Relaxed crystal structures

BaPtTeO6 (P312), relaxed in HSE06:
{"group": "P312", "cell": {"a": 5.234, "c": 5.827}, "sites": [["Ba", "1a", 0, 0, 0], ["Pt", "1d", "1/3", "2/3", 0.5], ["Te", "1f", "2/3", "1/3", 0.5], ["O", "6l", 0.3777, 0.0099, 0.6846]]}

TeO3 (Pnma), relaxed in HSE06:
{"group": "Pbnm", "cell": {"a": 5.009, "b": 5.188, "c": 7.238}, "sites": [["Te", "4b", 0, 0.5, 0], ["O", "4c", 0.1173, 0.4765, 0.25], ["O", "8d", 0.6881, 0.3068, 0.0581]]}

TeO3 (Fd-3m), relaxed in HSE06:
{"group": "Fd-3m", "origin": 2, "cell": {"a": 9.986}, "sites": [["Te", "16c", 0, 0, 0], ["O", "48f", 0.3211, 0.125, 0.125]]}

TeO3 (Cmcm), relaxed in HSE06:
{"group": "Cmcm", "cell": {"a": 7.161, "b": 12.262, "c": 7.254}, "sites": [["Te", "4b", 0, 0.5, 0], ["Te", "8d", 0.25, 0.25, 0], ["O", "8f", 0, 0.2122, 0.9408], ["O", "16h", 0.193, 0.3983, 0.0531], ["O", "4c", 0, 0.5477, 0.25], ["O", "8g", 0.2021, 0.2116, 0.25]]}

TeO3 (P21/m), relaxed in HSE06:
{"group": "P2_1/m", "cell": {"a": 7.162, "b": 7.247, "c": 13.915, "beta": 106.21}, "sites": [["Te", "2a", 0, 0, 0], ["Te", "4f", 0.3707, 0.0003, 0.2307], ["Te", "4f", 0.872, 0.0004, 0.2311], ["Te", "2d", 0.5, 0, 0.5], ["Te", "2c", 0, 0, 0.5], ["O", "4f", 0.2456, 0.0505, 0.0935], ["O", "4f", 0.8687, 0.9413, 0.0977], ["O", "4f", 0.1417, 0.0581, 0.2676], ["O", "4f", 0.6008, 0.9454, 0.1935], ["O", "4f", 0.4996, 0.943, 0.3666], ["O", "4f", 0.8717, 0.0577, 0.3641], ["O", "4f", 0.2316, 0.9405, 0.4667], ["O", "2e", 0.9241, 0.25, 0.0063], ["O", "2e", 0.4544, 0.25, 0.2527], ["O", "2e", 0.289, 0.75, 0.2069], ["O", "2e", 0.8095, 0.25, 0.1923], ["O", "2e", 0.9305, 0.75, 0.2703], ["O", "2e", 0.4349, 0.25, 0.462], ["O", "2e", 0.0835, 0.25, 0.524]]}

TeO3 (Im-3), relaxed in HSE06:
{"group": "Im-3", "cell": {"a": 7.273}, "sites": [["Te", "8c", 0.25, 0.25, 0.25], ["O", "24g", 0, 0.2991, 0.1931]]}

Te2O5 (P21), relaxed in HSE06:
{"group": "P2_1", "cell": {"a": 5.393, "b": 4.749, "c": 8.093, "beta": 102.97}, "sites": [["Te", "2a", 0.2549, 0, 0.0091], ["Te", "2a", 0.1324, 0.383, 0.3747], ["O", "2a", 0.4682, 0.2475, 0.9139], ["O", "2a", 0.964, 0.2329, 0.9088], ["O", "2a", 0.3226, 0.1734, 0.2197], ["O", "2a", 0.1739, 0.8184, 0.7919], ["O", "2a", 0.8848, 0.5411, 0.5158]]}
